Relaxed structures: P41212 SiO2(001) on Aea2 Si2CN4(100)

4 cells of SiO2(001) on 3 of Si2CN4(100), with [010] along [01-3]; the film is strained by +3.5% and −0.5% in the plane and −0.6% along its normal. The learned potential PET-MAD placed the film on the substrate, for up to three pairs of terminations. DFT then relaxed up to 6 Å on each side of the interface, with the rest of the substrate held and the rest of the film rigid, and the same atoms of each slab alone.

The interface (21 C, 84 N, 88 O and 86 Si atoms), relaxed in r2SCAN+rVV10:
279
Lattice="7.2527 6.9684 0 -7.2527 6.9684 0 0 0 50.4" pbc="T T F"
N -0.733 2.68 6.862
N -3.151 9.649 6.862
N 1.685 9.649 6.862
N -4.987 5.424 7.348
N -0.152 5.425 7.348
N 4.683 5.424 7.348
C -5.122 6.603 7.318
C -0.287 6.603 7.318
C 4.548 6.603 7.318
N -5.366 7.804 7.287
N -0.531 7.804 7.287
N 4.304 7.804 7.287
Si -2.223 2.332 7.355
Si -4.64 9.3 7.355
Si 0.195 9.3 7.355
Si -0.022 3.79 7.878
Si -2.439 10.758 7.878
Si 2.396 10.758 7.878
N -3.172 3.497 8.154
N 1.663 3.497 8.154
N -0.755 10.465 8.154
N -0.738 3.741 9.493
N -3.155 10.709 9.493
N 1.68 10.709 9.493
Si -2.417 4.102 9.612
Si 2.419 4.102 9.612
Si 0.001 11.07 9.612
N -2.688 5.763 9.795
N 2.147 5.763 9.795
N -0.27 12.732 9.795
C -2.635 6.93 10.094
C 2.201 6.93 10.094
C 7.036 6.93 10.094
N -0.228 1.131 10.381
N -2.646 8.1 10.381
N 2.189 8.1 10.381
Si 0.004 2.788 10.72
Si -2.413 9.756 10.72
Si 2.422 9.756 10.72
N -3.163 3.189 10.88
N 1.672 3.189 10.88
N -0.746 10.158 10.88
N -0.737 3.167 12.231
N -3.154 10.136 12.231
N 1.681 10.136 12.231
Si -2.412 2.816 12.386
Si 2.423 2.816 12.386
Si 0.005 9.784 12.386
N -5.109 8.164 12.77
N -0.274 8.164 12.77
N 4.561 8.164 12.77
C -5.077 6.968 12.911
C -0.242 6.968 12.911
C 4.593 6.968 12.911
N -5.109 5.772 13.052
N -0.274 5.772 13.052
N 4.561 5.772 13.052
Si 0.005 4.153 13.437
Si -2.412 11.121 13.437
Si 2.423 11.121 13.437
N -3.154 3.801 13.591
N 1.681 3.801 13.591
N -0.737 10.769 13.591
N -0.737 3.801 14.954
N -3.154 10.769 14.954
N 1.681 10.769 14.954
Si -2.412 4.153 15.109
Si 2.423 4.153 15.109
Si 0.005 11.121 15.109
N -2.692 5.772 15.493
N 2.144 5.772 15.493
N -0.274 12.741 15.493
C -2.66 6.968 15.635
C 2.175 6.968 15.635
C 7.01 6.968 15.635
N -0.274 1.196 15.776
N -2.692 8.164 15.776
N 2.144 8.164 15.776
Si 0.005 2.816 16.16
Si -2.412 9.784 16.16
Si 2.423 9.784 16.16
N -3.154 3.167 16.315
N 1.681 3.167 16.315
N -0.737 10.136 16.315
N -0.737 3.167 17.678
N -3.154 10.136 17.678
N 1.681 10.136 17.678
Si -2.412 2.816 17.832
Si 2.423 2.816 17.832
Si 0.005 9.784 17.832
N -5.109 8.164 18.217
N -0.274 8.164 18.217
N 4.561 8.164 18.217
C -5.077 6.968 18.358
C -0.242 6.968 18.358
C 4.593 6.968 18.358
N -5.109 5.772 18.499
N -0.274 5.772 18.499
N 4.561 5.772 18.499
Si 0.005 4.153 18.884
Si -2.412 11.121 18.884
Si 2.423 11.121 18.884
N -3.154 3.801 19.038
N 1.681 3.801 19.038
N -0.737 10.769 19.038
N -0.738 3.78 20.385
N -3.168 10.753 20.386
N 1.671 10.775 20.392
Si -2.401 4.181 20.544
Si 2.419 4.179 20.547
Si -0.001 11.162 20.564
N -0.249 12.82 20.834
N -2.599 5.837 20.91
N 2.163 5.813 20.887
C 2.201 6.999 21.073
C 7.03 7.016 21.139
C -2.639 7.01 21.193
N 2.189 8.184 21.265
N -0.264 1.212 21.46
N -2.72 8.184 21.486
Si 2.413 9.814 21.617
Si 0.009 2.879 21.65
N -3.135 3.154 21.748
Si -2.45 9.86 21.669
N 1.674 3.259 21.798
N -0.777 10.237 21.827
N -0.746 3.421 23.097
N 1.625 10.266 23.081
N -3.199 10.498 23.114
N -4.791 6.091 23.203
Si -2.428 3.175 23.329
Si 0.007 9.723 23.299
Si 2.408 3.08 23.359
N -0.052 8.018 23.422
C -4.909 7.253 23.513
N 5.628 5.997 23.714
N -5.053 8.425 23.828
C -0.278 6.941 23.92
Si 2.478 11.501 24.002
C 5.463 7.128 24.077
Si -2.254 11.386 24.247
N -3.267 3.992 24.438
Si -0.059 4.238 24.443
N -0.534 5.866 24.42
N 5.309 8.321 24.44
N 1.66 4.144 24.515
N -0.947 10.298 24.664
O 1.417 11.796 25.187
O 4.009 5 25.411
O -0.603 3.389 25.734
Si 2.44 4.851 25.884
Si -1.3 1.959 26.007
Si -0.807 9.616 26.271
O 1.604 6.145 26.433
O -0.135 8.136 26.418
O -0.282 0.845 26.586
Si 1.442 11.507 26.751
O -2.32 9.542 26.852
O 4.787 9.12 27.086
O 0.156 10.594 27.141
O 2.814 10.813 27.127
O 2.591 3.903 27.174
Si 0.702 7.128 27.402
O -5.876 5.956 27.491
Si 0.104 13.828 27.848
Si -3.152 3.357 27.923
Si -3.476 10.029 27.873
O 6.116 5.885 28.177
O -2.086 4.504 28.263
O 1.734 7.99 28.308
O -0.319 6.366 28.424
O -4.3 8.773 28.455
O -2.738 10.887 29.03
O 0.588 0.687 29.156
Si -1.43 5.549 29.308
O 3.513 9.726 29.295
Si -1.843 12.161 29.459
Si -5.441 8.615 29.594
Si 2.154 8.892 29.584
O -2.63 6.466 29.931
O 1.022 2.987 29.972
O 4.436 6.352 29.989
O 0.901 9.822 29.997
O -0.766 4.76 30.571
O -0.796 11.709 30.611
O 2.62 8.03 30.854
O -4.595 8.09 30.859
Si 0.389 3.809 31.207
Si -3.237 7.293 31.207
Si 4.015 7.293 31.207
Si 0.389 10.777 31.207
O 1.632 4.728 31.671
O -1.994 8.212 31.671
O 5.259 8.212 31.671
O 1.632 11.696 31.671
O -0.1 2.902 32.45
O -3.727 6.386 32.45
O 3.526 6.386 32.45
O -0.1 9.87 32.45
Si -1.059 1.688 32.91
Si -4.686 5.172 32.91
Si 2.567 5.172 32.91
Si -1.059 8.656 32.91
O -0.1 0.474 33.368
O -3.727 3.959 33.368
O 3.526 3.959 33.368
O -0.1 7.443 33.368
O -1.998 2.13 34.148
O -5.624 5.614 34.148
O 1.629 5.614 34.148
O -1.998 9.098 34.148
Si 0.39 6.54 34.612
Si -3.236 10.024 34.612
Si 4.016 10.024 34.612
Si 0.39 13.508 34.612
O -0.854 5.623 35.076
O -4.481 9.107 35.076
O 2.772 9.107 35.076
O -0.854 12.591 35.076
O -2.748 3.964 35.854
O -6.374 7.448 35.854
O 0.879 7.448 35.854
O -2.748 10.932 35.854
Si -1.788 5.176 36.315
Si -5.414 8.66 36.315
Si 1.839 8.66 36.315
Si -1.788 12.145 36.315
O 0.879 2.904 36.776
O -2.747 6.388 36.776
O 4.505 6.388 36.776
O 0.879 9.872 36.776
O -0.849 4.734 37.552
O -4.475 8.219 37.552
O 2.778 8.219 37.552
O -0.849 11.703 37.552
Si 0.389 3.809 38.019
Si -3.237 7.293 38.019
Si 4.015 7.293 38.019
Si 0.389 10.777 38.019
O 1.632 4.728 38.483
O -1.994 8.212 38.483
O 5.259 8.212 38.483
O 1.632 11.696 38.483
O -0.086 2.894 39.265
O -3.712 6.378 39.265
O 3.54 6.378 39.265
O -0.086 9.862 39.265
Si -1.064 1.69 39.722
Si -4.69 5.175 39.722
Si 2.563 5.175 39.722
Si -1.064 8.659 39.722
O -0.136 0.45 40.178
O -3.762 3.934 40.178
O 3.491 3.934 40.178
O -0.135 7.419 40.178
O -1.971 2.172 40.966
O -5.597 5.656 40.966
O 1.656 5.656 40.966
O -1.971 9.14 40.966
Si 0.414 6.563 41.438
Si -3.212 10.047 41.438
Si 4.04 10.047 41.438
Si 0.414 13.531 41.438
O -0.766 5.588 41.96
O -4.392 9.072 41.96
O 2.86 9.072 41.96
O -0.766 12.557 41.96
O -2.766 4.098 42.613
O -6.393 7.582 42.613
O 0.86 7.582 42.613
O -2.767 11.066 42.613
Si 1.5 2.068 42.81
Si -2.126 5.553 42.81
Si 5.127 5.553 42.81
Si 1.5 9.037 42.81
O 0.863 3.233 43.535
O -2.763 6.718 43.535
O 4.49 6.718 43.535
O 0.863 10.202 43.535

The strained slab of P41212 SiO2(001) alone (88 O and 44 Si atoms), relaxed in r2SCAN+rVV10:
132
Lattice="7.2527 6.9684 0 -7.2527 6.9684 0 0 0 32" pbc="T T F"
O 0.287 10.518 7.125
O 0.341 3.509 7.157
Si -0.524 2.69 8.323
Si 1.15 4.37 8.332
O 0.926 5.956 8.332
Si -0.606 9.735 8.296
O -2.208 9.934 8.322
O 2.784 10.896 8.32
Si 1.212 11.26 8.298
O -0.158 1.133 8.404
O -2.138 2.755 8.36
O -6.117 5.891 8.416
O -0.369 8.151 8.385
O 2.744 4.165 8.467
Si -3.229 3.527 9.291
Si 0.418 7.112 9.336
Si -3.407 10.332 9.346
Si -6.961 6.892 9.367
O 0.237 3.6 9.488
O 0.273 10.529 9.461
O -2.364 4.713 9.94
O 6.295 6.074 9.96
O 1.634 7.847 10.093
O -4.232 9.136 10.056
O -0.522 6.491 10.475
O 3.386 9.679 10.525
O -2.687 11.133 10.537
O -6.105 7.449 10.611
Si 5.519 5.308 11.148
Si -1.587 5.481 11.127
Si -5.274 8.694 11.226
Si 2.149 8.89 11.217
O 0.985 2.834 11.818
O -2.778 6.34 11.775
O 4.497 6.382 11.752
O 0.96 9.784 11.822
O -0.845 4.62 12.293
O -0.781 11.684 12.318
O 2.753 8.149 12.509
O -4.446 8.216 12.514
Si 0.39 3.803 12.971
Si -3.237 7.288 12.971
Si 4.016 7.288 12.971
Si 0.39 10.772 12.971
O 1.633 4.723 13.435
O -1.993 8.207 13.435
O 5.259 8.207 13.435
O 1.633 11.691 13.435
O -0.1 2.896 14.213
O -3.726 6.38 14.213
O 3.526 6.38 14.213
O -0.1 9.864 14.213
Si -1.059 1.682 14.673
Si -4.685 5.167 14.673
Si 2.568 5.167 14.673
Si -1.059 8.651 14.673
O -0.1 0.469 15.131
O -3.726 3.953 15.131
O 3.527 3.953 15.131
O -0.1 7.437 15.131
O -1.997 2.125 15.911
O -5.623 5.609 15.911
O 1.629 5.609 15.911
O -1.997 9.093 15.911
Si 0.391 6.534 16.376
Si -3.236 10.018 16.376
Si 4.017 10.018 16.376
Si 0.391 13.502 16.376
O -0.854 5.617 16.839
O -4.48 9.101 16.839
O 2.773 9.101 16.839
O -0.854 12.585 16.839
O -2.747 3.958 17.617
O -6.373 7.443 17.617
O 0.879 7.443 17.617
O -2.747 10.927 17.617
Si -1.787 5.171 18.079
Si -5.413 8.655 18.079
Si 1.839 8.655 18.079
Si -1.787 12.139 18.079
O 0.88 2.898 18.539
O -2.747 6.382 18.539
O 4.506 6.382 18.539
O 0.88 9.867 18.539
O -0.848 4.729 19.316
O -4.474 8.213 19.316
O 2.778 8.213 19.316
O -0.848 11.697 19.316
Si 0.39 3.803 19.783
Si -3.237 7.288 19.783
Si 4.016 7.288 19.783
Si 0.39 10.772 19.783
O 1.633 4.723 20.247
O -1.993 8.207 20.247
O 5.259 8.207 20.247
O 1.633 11.691 20.247
O -0.086 2.888 21.028
O -3.712 6.372 21.028
O 3.541 6.372 21.028
O -0.085 9.857 21.028
Si -1.063 1.685 21.485
Si -4.689 5.169 21.485
Si 2.563 5.169 21.485
Si -1.063 8.653 21.485
O -0.135 0.445 21.941
O -3.761 3.929 21.941
O 3.491 3.929 21.941
O -0.135 7.413 21.941
O -1.97 2.167 22.729
O -5.596 5.651 22.729
O 1.656 5.651 22.729
O -1.97 9.135 22.729
Si 0.415 6.558 23.202
Si -3.212 10.042 23.202
Si 4.041 10.042 23.202
Si 0.415 13.526 23.202
O -0.765 5.583 23.723
O -4.392 9.067 23.723
O 2.861 9.067 23.723
O -0.765 12.551 23.723
O -2.766 4.092 24.377
O -6.392 7.577 24.377
O 0.861 7.577 24.377
O -2.766 11.061 24.377
Si 1.501 2.063 24.573
Si -2.125 5.547 24.573
Si 5.127 5.547 24.573
Si 1.501 9.031 24.573
O 0.864 3.228 25.298
O -2.762 6.712 25.298
O 4.49 6.712 25.298
O 0.864 10.196 25.298

The interface (21 C, 84 N, 88 O and 86 Si atoms), relaxed in r2SCAN+rVV10:
279
Lattice="7.2527 6.9684 0 -7.2527 6.9684 0 0 0 50.4" pbc="T T F"
N -0.733 2.68 6.665
N -3.151 9.649 6.665
N 1.685 9.649 6.665
C -5.122 6.603 7.121
C -0.287 6.603 7.121
C 4.548 6.603 7.121
N -5.366 7.804 7.09
N -0.531 7.804 7.09
N 4.304 7.804 7.09
Si -2.223 2.332 7.159
N -4.987 5.424 7.152
N -0.152 5.425 7.152
N 4.683 5.424 7.152
Si -4.64 9.3 7.159
Si 0.195 9.3 7.159
Si -0.022 3.79 7.681
Si -2.439 10.758 7.681
Si 2.396 10.758 7.681
N -3.172 3.497 7.957
N 1.663 3.497 7.957
N -0.755 10.465 7.957
N -0.738 3.741 9.297
N -3.155 10.709 9.297
N 1.68 10.709 9.297
Si -2.417 4.102 9.416
Si 2.419 4.102 9.416
Si 0.001 11.07 9.416
N -2.688 5.763 9.599
N 2.147 5.763 9.599
N -0.27 12.732 9.599
C -2.635 6.93 9.898
C 2.201 6.93 9.898
C 7.036 6.93 9.898
N -0.228 1.131 10.184
N -2.646 8.1 10.184
N 2.189 8.1 10.184
Si 0.004 2.788 10.524
Si -2.413 9.756 10.524
Si 2.422 9.756 10.524
N -3.163 3.189 10.684
N 1.672 3.189 10.684
N -0.746 10.158 10.684
N -0.737 3.167 12.035
N -3.154 10.136 12.035
N 1.681 10.136 12.035
Si -2.412 2.816 12.189
Si 2.423 2.816 12.189
Si 0.005 9.784 12.189
N -5.109 8.164 12.574
N -0.274 8.164 12.574
N 4.561 8.164 12.574
C -5.077 6.968 12.715
C -0.242 6.968 12.715
C 4.593 6.968 12.715
N -5.109 5.772 12.856
N -0.274 5.772 12.856
N 4.561 5.772 12.856
Si 0.005 4.153 13.24
Si -2.412 11.121 13.24
Si 2.423 11.121 13.24
N -3.154 3.801 13.395
N 1.681 3.801 13.395
N -0.737 10.769 13.395
N -0.737 3.801 14.758
N -3.154 10.769 14.758
N 1.681 10.769 14.758
Si -2.412 4.153 14.912
Si 2.423 4.153 14.912
Si 0.005 11.121 14.912
N -2.692 5.772 15.297
N 2.144 5.772 15.297
N -0.274 12.741 15.297
C -2.66 6.968 15.438
C 2.175 6.968 15.438
C 7.01 6.968 15.438
N -0.274 1.196 15.579
N -2.692 8.164 15.579
N 2.144 8.164 15.579
Si 0.005 2.816 15.964
Si -2.412 9.784 15.964
Si 2.423 9.784 15.964
N -3.154 3.167 16.118
N 1.681 3.167 16.118
N -0.737 10.136 16.118
N -0.737 3.167 17.481
N -3.154 10.136 17.481
N 1.681 10.136 17.481
Si -2.412 2.816 17.636
Si 2.423 2.816 17.636
Si 0.005 9.784 17.636
N -5.109 8.164 18.02
N -0.274 8.164 18.02
N 4.561 8.164 18.02
C -5.077 6.968 18.162
C -0.242 6.968 18.162
C 4.593 6.968 18.162
N -5.109 5.772 18.303
N -0.274 5.772 18.303
N 4.561 5.772 18.303
Si 0.005 4.153 18.687
Si -2.412 11.121 18.687
Si 2.423 11.121 18.687
N -3.154 3.801 18.842
N 1.681 3.801 18.842
N -0.737 10.769 18.842
N -0.736 3.79 20.192
N -3.16 10.744 20.205
N 1.67 10.735 20.184
Si -2.408 4.199 20.345
Si 0.01 11.159 20.344
Si 2.42 4.172 20.362
N 2.175 5.829 20.732
N -2.649 5.865 20.697
N -0.208 12.815 20.654
C -2.647 7.022 21.049
C 2.163 7.001 21.034
C 7.018 7.009 20.962
N -0.318 1.198 21.297
N -2.704 8.183 21.409
N 2.108 8.172 21.354
Si -0.007 2.857 21.457
N -3.14 3.175 21.543
Si -2.421 9.87 21.51
Si 2.407 9.861 21.482
N 1.708 3.127 21.568
N -0.751 10.259 21.6
N -0.748 3.435 22.898
N 1.657 10.543 22.897
N -3.16 10.535 22.966
Si -2.44 3.41 23.111
Si 2.395 3.276 23.17
N -0.282 6.266 23.246
N 4.43 6.477 23.22
Si -0.002 10.176 23.164
C -0.247 7.438 23.523
C 4.207 7.534 23.737
Si 0.083 4.685 23.835
Si 4.822 4.868 23.849
N -0.26 8.624 23.809
N -3.099 4.619 23.954
N 1.703 4.43 24.068
N -5.301 6.197 24.094
C -5.127 7.365 24.115
N -0.75 11.392 24.131
Si 2.544 11.44 24.098
N 4 8.688 24.19
N -5.018 8.641 24.275
O -0.68 4.495 25.258
O 4.687 5.255 25.462
O 2.235 10.482 25.458
Si 3.229 9.214 25.779
Si -0.985 11.8 25.797
Si -4.94 9.044 26.058
O -3.415 9.415 26.415
O 0.031 12.887 26.421
O -2.697 2.658 26.598
O 1.242 3.133 26.608
Si 0.243 4.426 26.554
O 1.06 5.806 26.642
O 2.453 8.036 26.599
O -5.236 7.6 26.706
O -1.123 10.637 26.898
Si -6.393 6.807 27.501
Si 1.535 7.041 27.54
Si -2.513 10.137 27.567
O -0.848 4.299 27.75
Si -2.273 3.55 27.886
O -0.151 0.955 28.081
O 0.255 7.87 28.095
O 3.812 4.319 28.207
O -3.518 4.538 28.155
O -5.663 5.973 28.68
O 2.264 6.327 28.817
O -1.98 9.202 28.752
O -2.046 2.562 29.148
Si -4.579 4.933 29.308
Si -0.801 8.227 29.272
Si -0.971 1.388 29.399
Si 2.841 4.897 29.363
O 1.754 3.762 29.822
O -1.683 6.982 29.78
O 5.389 7.08 29.784
O 1.814 10.634 29.814
O -3.696 5.49 30.549
O 0.035 8.844 30.516
O 0.078 1.803 30.554
O 3.704 5.243 30.675
Si 1.288 2.751 31.045
Si -2.338 6.235 31.045
Si 4.915 6.235 31.045
Si 1.288 9.719 31.045
O -1.094 5.316 31.509
O -4.721 8.8 31.509
O 2.532 8.8 31.509
O -1.094 12.284 31.509
O 0.799 3.658 32.287
O -2.827 7.142 32.287
O 4.425 7.142 32.287
O 0.799 10.626 32.287
Si -0.16 4.872 32.747
Si -3.786 8.356 32.747
Si 3.467 8.356 32.747
Si -0.16 11.84 32.747
O 0.799 6.085 33.205
O -2.827 9.569 33.205
O 4.426 9.569 33.205
O 0.799 13.053 33.205
O -1.098 4.429 33.985
O -4.724 7.913 33.985
O 2.528 7.913 33.985
O -1.098 11.398 33.985
Si -2.337 3.504 34.45
Si -5.963 6.988 34.45
Si 1.29 6.988 34.45
Si -2.337 10.472 34.45
O 0.045 0.937 34.913
O -3.581 4.421 34.913
O 3.672 4.421 34.913
O 0.045 7.905 34.913
O -1.848 2.595 35.691
O -5.474 6.08 35.691
O 1.778 6.08 35.691
O -1.848 9.564 35.691
Si -0.888 1.383 36.153
Si -4.514 4.867 36.153
Si 2.738 4.867 36.153
Si -0.888 8.352 36.153
O 1.779 3.656 36.613
O -1.848 7.14 36.613
O 5.405 7.14 36.613
O 1.778 10.624 36.613
O 0.051 1.825 37.39
O -3.575 5.309 37.39
O 3.677 5.309 37.39
O 0.051 8.793 37.39
Si 1.288 2.751 37.857
Si -2.338 6.235 37.857
Si 4.915 6.235 37.857
Si 1.288 9.719 37.857
O -1.094 5.316 38.321
O -4.721 8.8 38.321
O 2.532 8.8 38.321
O -1.094 12.284 38.321
O 0.795 3.651 39.105
O -2.831 7.135 39.105
O 4.421 7.135 39.105
O 0.795 10.62 39.105
Si -0.169 4.863 39.562
Si -3.795 8.347 39.562
Si 3.457 8.347 39.562
Si -0.169 11.832 39.562
O 0.766 6.082 40.048
O -2.86 9.566 40.048
O 4.392 9.566 40.048
O 0.766 13.05 40.048
O -1.101 4.397 40.794
O -4.727 7.881 40.794
O 2.526 7.881 40.794
O -1.1 11.366 40.794
Si -2.328 3.47 41.292
Si -5.954 6.954 41.292
Si 1.298 6.954 41.292
Si -2.328 10.438 41.292
O 0.062 0.878 41.818
O -3.565 4.363 41.818
O 3.688 4.363 41.818
O 0.062 7.847 41.818
O -1.754 2.549 42.492
O -5.38 6.033 42.492
O 1.873 6.033 42.492
O -1.754 9.518 42.492
Si -0.245 2.102 42.82
Si -3.871 5.586 42.82
Si 3.382 5.586 42.82
Si -0.245 9.07 42.82
O 0.754 2.762 43.738
O -2.873 6.246 43.738
O 4.38 6.246 43.738
O 0.754 9.73 43.738

The strained slab of P41212 SiO2(001) alone (88 O and 44 Si atoms), relaxed in r2SCAN+rVV10:
132
Lattice="7.2527 6.9684 0 -7.2527 6.9684 0 0 0 33.6" pbc="T T F"
O -0.023 3.978 7.234
O -0.186 11.049 7.188
Si 0.186 11.385 8.616
Si 0.23 4.409 8.664
O 0.842 5.887 9.076
O 0.845 12.831 9.068
O -3.123 9.699 9.202
O 4.14 9.693 9.163
O 1.441 10.343 9.234
Si 2.607 9.347 9.302
Si -4.655 9.356 9.349
O 1.452 3.413 9.414
O -4.888 7.846 9.681
O 2.382 7.855 9.716
O -1.001 4.309 9.788
O -0.968 11.239 9.815
Si -2.264 3.545 10.329
Si -6.044 6.82 10.264
Si 1.211 6.835 10.28
Si -2.257 10.52 10.355
O 0.001 0.792 10.774
O 0.006 7.784 10.782
O -3.433 4.497 10.923
O 3.85 4.534 10.942
O -1.842 2.521 11.505
O -1.859 9.493 11.539
O -5.399 6.098 11.562
O 1.843 6.096 11.575
Si -0.874 1.338 12.01
Si -0.877 8.311 12.021
Si -4.468 4.893 12.093
Si 2.787 4.899 12.1
O 1.842 3.655 12.526
O -1.845 7.124 12.524
O 5.404 7.13 12.526
O 1.83 10.624 12.521
O 0.08 1.843 13.222
O 0.077 8.808 13.236
O -3.599 5.331 13.376
O 3.647 5.337 13.389
Si 1.3 2.755 13.771
Si -2.327 6.239 13.771
Si 4.926 6.239 13.771
Si 1.3 9.723 13.771
O -1.083 5.32 14.235
O -4.709 8.804 14.235
O 2.543 8.804 14.235
O -1.083 12.288 14.235
O 0.81 3.662 15.013
O -2.816 7.146 15.013
O 4.437 7.146 15.013
O 0.81 10.63 15.013
Si -0.149 4.876 15.473
Si -3.775 8.36 15.473
Si 3.478 8.36 15.473
Si -0.148 11.844 15.473
O 0.811 6.089 15.931
O -2.816 9.574 15.931
O 4.437 9.574 15.931
O 0.811 13.058 15.931
O -1.087 4.434 16.711
O -4.713 7.918 16.711
O 2.54 7.918 16.711
O -1.087 11.402 16.711
Si -2.325 3.508 17.176
Si -5.952 6.992 17.176
Si 1.301 6.992 17.176
Si -2.325 10.477 17.176
O 0.056 0.941 17.639
O -3.57 4.425 17.639
O 3.683 4.425 17.639
O 0.056 7.91 17.639
O -1.837 2.6 18.417
O -5.463 6.084 18.417
O 1.79 6.084 18.417
O -1.837 9.568 18.417
Si -0.877 1.387 18.879
Si -4.503 4.872 18.879
Si 2.749 4.872 18.879
Si -0.877 8.356 18.879
O 1.79 3.66 19.339
O -1.837 7.144 19.339
O 5.416 7.144 19.339
O 1.79 10.628 19.339
O 0.062 1.829 20.116
O -3.564 5.314 20.116
O 3.688 5.314 20.116
O 0.062 8.798 20.116
Si 1.3 2.755 20.582
Si -2.327 6.239 20.582
Si 4.926 6.239 20.582
Si 1.3 9.723 20.582
O -1.083 5.32 21.047
O -4.709 8.804 21.047
O 2.543 8.804 21.047
O -1.083 12.288 21.047
O 0.806 3.655 21.831
O -2.82 7.14 21.831
O 4.433 7.14 21.831
O 0.807 10.624 21.831
Si -0.158 4.867 22.288
Si -3.784 8.352 22.288
Si 3.469 8.352 22.288
Si -0.158 11.836 22.288
O 0.777 6.086 22.774
O -2.849 9.57 22.774
O 4.404 9.57 22.774
O 0.777 13.054 22.774
O -1.089 4.402 23.52
O -4.715 7.886 23.52
O 2.537 7.886 23.52
O -1.089 11.37 23.52
Si -2.317 3.474 24.017
Si -5.943 6.958 24.017
Si 1.31 6.958 24.017
Si -2.317 10.442 24.017
O 0.073 0.883 24.544
O -3.553 4.367 24.544
O 3.699 4.367 24.544
O 0.073 7.851 24.544
O -1.742 2.553 25.218
O -5.369 6.038 25.218
O 1.884 6.038 25.218
O -1.742 9.522 25.218
Si -0.233 2.106 25.546
Si -3.86 5.59 25.546
Si 3.393 5.59 25.546
Si -0.233 9.074 25.546
O 0.765 2.766 26.464
O -2.861 6.25 26.464
O 4.391 6.25 26.464
O 0.765 9.734 26.464
